Relaxed structures from a DFT study of H on O's site in a stack of monoclinic HfO2(001) between Ti3AlC(001) electrodes

They can include metastable forms and reference structures, such as a clean host or a free molecule. Learned potentials proposed many of the starting structures, and made any amorphous part.

A periodic cell (Al24C16HHf60O119Ti56, net moment 0.7 μB), relaxed in r2SCAN:
276
Lattice="11.465 0 0 0.1213 11.555 0 -0.1703 -0.0264 27.0617" pbc="T T T"
Al 5.272 0.039 0.022
Ti 5.628 3.12 0.016
Ti 2.6 6.08 0.048
Al 8.388 8.846 0.031
Al 11.008 0.037 0.062
Al 8.294 3.097 0.244
Al 5.451 5.797 0.22
Al 2.552 8.816 0.187
Ti 1.087 1.591 1.839
Ti 3.92 1.577 1.875
Ti 1.116 4.434 1.9
Ti 6.879 10.23 1.855
C 2.47 0.127 1.979
Ti 6.766 1.532 2.038
Ti 3.932 4.408 2.04
Ti 9.735 7.32 1.954
Ti 6.919 7.375 1.997
C 5.441 8.771 2.01
C 11.178 8.778 2.048
Ti 4.045 10.242 2.028
Ti 9.722 10.197 1.993
C 8.215 0.112 2.058
Ti 9.684 1.54 2.07
C 5.385 3.003 2.111
C 11.118 3.001 2.065
C 2.549 5.888 2.115
C 8.291 5.891 2.087
Ti 1.091 7.294 2.076
Ti 4.022 7.306 2.142
Ti 1.133 10.246 2.082
Ti 6.836 4.461 2.243
Ti 9.741 4.482 2.151
Ti 8.137 0.022 4.141
Al 5.349 0.107 4.139
Al 11.082 0.126 4.113
Ti 2.537 0.225 4.088
Al 2.518 2.993 4.146
Al 2.586 8.778 4.131
Al 8.308 8.773 4.147
Ti 5.545 8.853 4.122
Ti 5.294 2.909 4.199
Al 8.261 2.974 4.184
Ti 11.234 3.037 4.163
Ti 2.48 5.775 4.19
Al 5.42 5.893 4.193
Al 11.154 5.883 4.193
Ti 8.346 5.98 4.227
Ti 11.092 8.716 4.15
Ti 1.133 10.242 6.086
C 2.484 0.11 6.179
C 8.226 0.089 6.242
Ti 9.686 1.516 6.163
Ti 6.848 4.43 6.225
Ti 4.013 7.327 6.175
C 5.455 8.777 6.205
Ti 9.709 10.155 6.225
Ti 4.072 10.266 6.227
Ti 6.756 1.478 6.319
Ti 1.117 1.601 6.303
C 5.403 2.981 6.305
C 11.113 2.993 6.265
Ti 3.929 4.399 6.295
Ti 9.737 4.471 6.289
C 2.552 5.89 6.296
Ti 1.104 7.306 6.27
Ti 6.928 7.376 6.324
C 11.184 8.775 6.291
Ti 3.94 1.537 6.403
C 8.279 5.886 6.398
Ti 9.73 7.33 6.41
Ti 6.896 10.211 6.438
Ti 1.097 4.447 6.48
Al 2.571 8.876 8.034
Al 11.033 0.021 8.107
Al 8.299 2.926 8.103
Al 5.416 5.862 8.123
Ti 2.283 -0.004 8.282
Al 2.593 3.058 8.302
Al 11.102 5.921 8.301
Ti 5.398 8.591 8.293
Al 5.294 0.066 8.372
Ti 8.265 0.211 8.385
Ti 11.108 2.74 8.4
Ti 5.361 3.209 8.387
Ti 2.66 6.166 8.434
Ti 11.334 8.933 8.443
Al 8.506 8.879 8.473
Ti 8.32 5.531 8.568
O 3.554 3.206 9.919
O 10.159 5.775 9.932
H 0.147 7.883 9.895
O 2.428 0.69 10.034
O 5.772 8.259 10.15
O 8.047 0.704 10.265
O 0.228 2.38 10.348
O 5.233 11.496 10.286
O 2.665 6.753 10.444
O 7.527 4.724 10.498
Hf 6.433 6.374 10.878
Hf 1.863 8.53 10.902
Hf 4.008 1.552 11.028
Hf 10.898 4.13 10.969
Hf 9.031 10.6 11.027
Hf 7.764 2.659 11.149
Hf 3.188 4.949 11.207
Hf 10.094 7.475 11.151
Hf 0.798 0.624 11.263
Hf 5.463 9.796 11.362
O 5.79 2.484 11.495
O 8.129 7.221 11.62
O 1.202 4.733 11.656
O 3.507 9.436 11.661
O 10.343 0.168 11.753
O 5.073 5.382 12.092
O 9.607 3.101 12.162
O 0.473 7.681 12.223
O 7.373 10.079 12.191
O 2.715 0.784 12.448
O 3.514 3.191 12.549
O 1.251 10.194 12.488
O 10.382 5.597 12.567
O 5.849 7.869 12.649
O 8.033 1.096 12.738
O 9.685 8.869 12.773
O 0.461 1.68 13.048
O 7.362 3.862 13.052
O 2.832 6.116 13.09
O 5.108 10.861 13.143
Hf 5.405 3.561 13.437
Hf 9.919 1.268 13.523
Hf 0.821 5.857 13.493
Hf 7.713 8.214 13.469
Hf 3.084 10.486 13.53
Hf 11.433 9.221 13.85
Hf 6.778 -0.005 13.913
Hf 9.059 4.576 13.86
Hf 4.519 6.865 13.896
Hf 2.209 2.254 13.971
O 5.765 1.75 14.258
O 1.263 4.052 14.3
O 8.217 6.425 14.269
O 3.577 8.65 14.276
O 10.562 11.028 14.334
O 9.98 2.915 14.848
O 5.44 5.178 14.82
O 0.878 7.516 14.843
O 7.779 9.827 14.844
O 3.088 0.536 14.97
O 8.469 0.811 15.222
O 3.871 3.138 15.173
O 10.804 5.456 15.167
O 6.25 7.761 15.197
O 1.643 10.058 15.159
O 10.31 8.828 15.619
O 8.052 4.289 15.711
O 1.128 1.937 15.771
O 3.537 6.588 15.781
O 5.896 11.237 15.792
Hf 4.767 1.445 16.131
Hf 0.209 3.769 16.12
Hf 7.131 6.085 16.122
Hf 2.562 8.367 16.125
Hf 9.467 10.679 16.122
Hf 8.52 2.475 16.524
Hf 3.959 4.751 16.538
Hf 10.859 7.079 16.517
Hf 6.3 9.393 16.54
Hf 1.621 0.126 16.578
O 6.511 2.191 16.891
O 1.95 4.49 16.896
O 4.288 9.125 16.896
O 8.862 6.736 16.958
O 11.203 11.324 16.953
O 10.404 2.73 17.47
O 5.855 5.054 17.5
O 1.286 7.343 17.491
O 8.196 9.661 17.507
O 3.522 0.413 17.55
O 8.811 0.577 17.788
O 4.238 2.875 17.774
O 11.153 5.204 17.794
O 6.6 7.51 17.808
O 2.038 9.803 17.826
O 8.147 3.521 18.35
O 10.495 8.155 18.334
O 1.249 1.13 18.402
O 3.601 5.722 18.426
O 5.932 10.362 18.414
Hf 10.698 0.848 18.743
Hf 6.142 3.176 18.728
Hf 1.59 5.466 18.752
Hf 8.49 7.803 18.772
Hf 3.934 10.093 18.781
Hf 2.994 1.834 19.18
Hf 9.87 4.201 19.155
Hf 5.336 6.488 19.185
Hf 0.754 8.778 19.186
Hf 7.672 11.103 19.17
O 6.62 1.363 19.531
O 1.992 3.606 19.504
O 4.341 8.255 19.542
O 11.35 10.61 19.619
O 9.047 6.055 19.672
O 10.753 2.519 20.041
O 1.653 7.104 20.116
O 3.887 0.156 20.15
O 6.263 4.796 20.159
O 8.568 9.428 20.15
O 9.244 0.424 20.374
O 4.677 2.758 20.351
O 0.127 5.045 20.447
O 7.009 7.372 20.418
O 2.452 9.662 20.539
O 8.779 3.869 20.951
O 11.129 8.431 21.001
O 6.63 10.821 21.007
O 1.95 1.501 21.073
O 4.347 6.191 21.055
Hf 5.521 1.028 21.337
Hf 0.99 3.325 21.34
Hf 7.912 5.677 21.436
Hf 3.39 7.963 21.432
Hf 10.283 10.307 21.402
Hf 9.229 2.065 21.72
Hf 4.844 4.345 21.795
Hf 0.218 6.661 21.814
Hf 7.093 9.015 21.828
Hf 2.458 11.247 21.92
O 2.79 3.967 22.117
O 7.271 1.65 22.231
O 5.08 8.748 22.214
O 0.503 10.914 22.383
O 11.122 2.297 22.514
O 9.721 5.986 22.501
O 2.089 6.875 22.665
O 4.231 0.049 22.787
O 6.671 4.659 22.831
O 9.054 9.243 22.762
O 9.55 0.246 22.948
O 5.021 2.472 22.899
O 7.416 7.214 22.978
O 0.524 4.743 23.141
O 2.834 9.352 23.3
O 8.847 3.161 23.58
O 11.313 7.785 23.61
O 4.423 5.333 23.671
O 6.768 10.099 23.675
O 1.928 0.736 23.867
Hf 2.472 4.889 23.928
Hf -0.079 0.866 23.974
Hf 6.965 2.548 24.089
Hf 9.303 7.4 24.051
Hf 4.791 9.797 24.116
Hf 3.766 1.597 24.329
Hf 10.29 4.318 24.296
Hf 6.134 6.186 24.431
Hf 8.635 10.688 24.379
Hf 1.604 8.153 24.499
O 5.334 7.994 24.883
O 7.615 0.829 24.976
O 2.65 3.223 25.031
O 8.184 5.967 25.012
O 11.119 2.619 25.064
O 2.242 6.409 25.182
O 5.348 2.382 25.319
O 10.555 11.258 25.323
O 9.014 8.87 25.416
O 4.288 11.463 25.422
Ti 5.18 8.499 26.922
Ti 2.531 11.439 26.944
Ti 7.918 0.375 27.009
Al 2.414 3.041 26.961
Ti 10.874 3.033 26.975
Ti 8.006 5.685 26.986
Al 10.899 5.824 26.977
Ti 11.05 8.72 27.008

A periodic cell (Al24C16HHf60O119Ti56, net moment 0.7 μB), relaxed in r2SCAN:
276
Lattice="11.465 0 0 0.1213 11.555 0 -0.1703 -0.0264 27.0617" pbc="T T T"
Al 5.276 0.04 0.018
Ti 5.634 3.121 0.014
Ti 2.605 6.086 0.05
Al 8.394 8.845 0.029
Al 11.012 0.038 0.06
Al 8.3 3.101 0.245
Al 5.456 5.798 0.221
Al 2.557 8.816 0.189
Ti 1.099 1.601 1.836
Ti 6.88 10.237 1.848
Ti 3.933 1.572 1.872
Ti 1.114 4.446 1.901
C 2.476 0.13 1.976
Ti 6.78 1.542 2.042
Ti 3.93 4.404 2.037
Ti 9.747 7.315 1.957
Ti 6.933 7.384 1.993
C 5.448 8.774 2.01
Ti 4.045 10.238 2.03
Ti 9.721 10.192 1.989
C 8.22 0.115 2.053
Ti 9.695 1.537 2.069
C 5.391 3.006 2.11
C 11.123 3.004 2.065
C 2.555 5.891 2.117
C 8.296 5.894 2.101
Ti 1.105 7.306 2.092
Ti 4.037 7.3 2.145
C 11.183 8.781 2.054
Ti 1.131 10.257 2.08
Ti 6.834 4.471 2.246
Ti 9.74 4.48 2.158
Ti 8.145 0.018 4.135
Al 5.354 0.109 4.135
Al 11.088 0.131 4.107
Ti 2.54 0.235 4.084
Al 2.522 2.996 4.144
Al 2.597 8.789 4.127
Ti 5.563 8.85 4.123
Al 8.315 8.773 4.15
Ti 5.293 2.916 4.2
Al 8.266 2.978 4.188
Ti 11.243 3.043 4.165
Ti 2.49 5.772 4.193
Al 5.429 5.897 4.198
Al 11.155 5.886 4.197
Ti 8.348 5.993 4.248
Ti 11.088 8.726 4.157
Ti 1.125 10.263 6.08
C 2.49 0.116 6.175
C 8.233 0.096 6.232
Ti 9.708 1.507 6.158
Ti 6.837 4.449 6.233
Ti 1.141 7.34 6.215
Ti 4.029 7.322 6.174
C 5.463 8.777 6.204
Ti 9.709 10.157 6.223
Ti 4.066 10.257 6.216
Ti 6.77 1.49 6.304
Ti 1.139 1.623 6.307
C 5.407 2.986 6.307
C 11.121 2.998 6.268
Ti 3.916 4.389 6.299
Ti 9.725 4.452 6.293
C 2.56 5.898 6.305
C 11.194 8.781 6.304
Ti 3.958 1.528 6.401
C 8.291 5.882 6.426
Ti 9.767 7.32 6.444
Ti 6.957 7.396 6.36
Ti 6.887 10.231 6.427
Ti 1.078 4.482 6.484
Al 2.563 8.889 8.032
Al 11.046 0.021 8.104
Al 8.301 2.9 8.095
Al 5.4 5.863 8.13
Ti 2.296 0.003 8.277
Al 2.594 3.059 8.296
H 10 7.518 8.29
Ti 5.383 8.601 8.292
Al 5.301 0.071 8.368
Ti 8.279 0.21 8.376
Ti 11.107 2.744 8.4
Ti 5.368 3.212 8.39
Al 11.171 5.934 8.363
Ti 2.623 6.198 8.442
Ti 11.323 8.925 8.478
Al 8.444 8.952 8.471
Ti 8.296 5.449 8.597
O 3.551 3.204 9.916
O 10.092 5.775 9.913
O 2.425 0.693 10.031
O 5.761 8.253 10.146
O 8.068 0.691 10.264
O 0.218 2.368 10.349
O 5.239 11.491 10.28
O 7.514 4.71 10.505
O 2.699 6.747 10.457
Hf 6.431 6.376 10.882
Hf 1.844 8.499 10.879
Hf 4.007 1.546 11.021
Hf 10.893 4.121 10.957
Hf 9.037 10.573 11.008
Hf 7.766 2.646 11.146
Hf 3.195 4.937 11.209
Hf 10.125 7.439 11.162
Hf 0.796 0.607 11.261
Hf 5.452 9.791 11.361
O 5.79 2.477 11.489
O 1.202 4.726 11.642
O 8.124 7.216 11.616
O 3.493 9.456 11.644
O 10.341 0.15 11.749
O 5.078 5.375 12.099
O 9.61 3.093 12.158
O 0.493 7.645 12.214
O 7.378 10.072 12.18
O 2.719 0.774 12.445
O 3.516 3.18 12.545
O 1.242 10.186 12.485
O 10.387 5.587 12.558
O 5.846 7.864 12.645
O 8.031 1.095 12.737
O 9.7 8.862 12.741
O 0.461 1.663 13.046
O 7.366 3.848 13.053
O 2.838 6.083 13.099
O 5.111 10.845 13.146
Hf 5.408 3.549 13.435
Hf 9.92 1.255 13.515
Hf 0.827 5.84 13.491
Hf 7.716 8.203 13.454
Hf 3.083 10.471 13.517
Hf 11.437 9.213 13.841
Hf 9.062 4.565 13.857
Hf 4.523 6.851 13.895
Hf 6.903 11.538 13.907
Hf 2.212 2.238 13.967
O 5.764 1.737 14.253
O 1.262 4.032 14.294
O 8.223 6.416 14.264
O 3.572 8.633 14.264
O 10.562 11.014 14.329
O 9.981 2.902 14.844
O 5.444 5.164 14.822
O 0.88 7.503 14.837
O 7.783 9.815 14.834
O 3.091 0.522 14.967
O 8.472 0.798 15.218
O 3.872 3.126 15.17
O 10.807 5.443 15.161
O 6.251 7.749 15.191
O 1.643 10.045 15.154
O 10.309 8.813 15.608
O 8.057 4.28 15.708
O 1.131 1.924 15.768
O 3.543 6.578 15.78
O 5.903 11.228 15.79
Hf 4.77 1.432 16.127
Hf 0.211 3.755 16.116
Hf 7.134 6.075 16.117
Hf 2.564 8.355 16.119
Hf 9.47 10.667 16.117
Hf 8.523 2.463 16.519
Hf 3.962 4.739 16.535
Hf 10.862 7.068 16.511
Hf 6.302 9.381 16.533
Hf 1.624 0.112 16.573
O 6.513 2.184 16.886
O 1.953 4.48 16.891
O 4.29 9.118 16.888
O 11.205 11.311 16.949
O 8.865 6.726 16.954
O 3.525 0.403 17.547
O 10.407 2.718 17.466
O 5.859 5.044 17.498
O 1.288 7.333 17.486
O 8.198 9.65 17.501
O 8.814 0.566 17.784
O 4.241 2.864 17.771
O 11.155 5.193 17.79
O 6.602 7.5 17.803
O 2.041 9.792 17.822
O 8.151 3.51 18.346
O 10.498 8.146 18.327
O 1.252 1.119 18.398
O 3.604 5.711 18.424
O 5.935 10.35 18.409
Hf 10.7 0.839 18.739
Hf 6.145 3.167 18.724
Hf 1.592 5.458 18.748
Hf 8.493 7.794 18.768
Hf 3.937 10.084 18.776
Hf 2.996 1.825 19.177
Hf 9.873 4.192 19.152
Hf 5.339 6.479 19.181
Hf 0.756 8.769 19.182
Hf 7.675 11.094 19.165
O 6.622 1.353 19.526
O 1.994 3.597 19.5
O 4.342 8.246 19.537
O 11.353 10.601 19.616
O 9.05 6.046 19.667
O 10.756 2.51 20.038
O 3.89 0.147 20.146
O 1.655 7.095 20.112
O 8.571 9.419 20.146
O 6.266 4.788 20.156
O 4.68 2.75 20.347
O 9.247 0.416 20.37
O 0.13 5.038 20.444
O 7.012 7.364 20.414
O 2.455 9.654 20.536
O 8.782 3.862 20.948
O 11.131 8.422 20.997
O 6.633 10.813 21.003
O 1.954 1.493 21.07
O 4.35 6.183 21.052
Hf 5.524 1.021 21.333
Hf 0.995 3.318 21.337
Hf 7.915 5.67 21.433
Hf 3.393 7.956 21.429
Hf 10.286 10.299 21.398
Hf 9.233 2.058 21.717
Hf 4.847 4.338 21.793
Hf 0.221 6.653 21.813
Hf 7.096 9.007 21.824
Hf 2.461 11.239 21.917
O 2.793 3.961 22.115
O 7.274 1.645 22.226
O 5.083 8.741 22.211
O 0.506 10.908 22.38
O 11.126 2.291 22.512
O 9.723 5.982 22.497
O 2.092 6.87 22.663
O 4.234 0.043 22.783
O 6.675 4.652 22.83
O 9.056 9.238 22.759
O 9.554 0.24 22.945
O 5.025 2.465 22.896
O 7.419 7.207 22.974
O 0.528 4.738 23.139
O 2.837 9.347 23.298
O 8.852 3.156 23.578
O 11.316 7.779 23.608
O 4.427 5.328 23.668
O 6.771 10.095 23.671
O 1.932 0.732 23.863
Hf 2.476 4.886 23.926
Hf -0.076 0.86 23.972
Hf 9.305 7.395 24.05
Hf 6.968 2.546 24.085
Hf 4.794 9.793 24.113
Hf 3.769 1.594 24.327
Hf 10.295 4.31 24.297
Hf 6.137 6.183 24.432
Hf 8.636 10.684 24.376
Hf 1.607 8.15 24.501
O 5.34 7.991 24.881
O 7.617 0.826 24.973
O 2.653 3.219 25.029
O 8.183 5.971 25.016
O 11.126 2.611 25.064
O 2.245 6.404 25.181
O 5.351 2.384 25.315
O 10.556 11.256 25.322
O 9.012 8.867 25.412
O 4.293 11.461 25.419
Ti 5.183 8.499 26.921
Ti 2.535 11.439 26.943
Ti 7.923 0.38 27.006
Al 2.419 3.042 26.96
Ti 10.879 3.033 26.975
Ti 8.012 5.69 26.99
Al 10.903 5.824 26.977
Ti 11.061 8.721 27.012
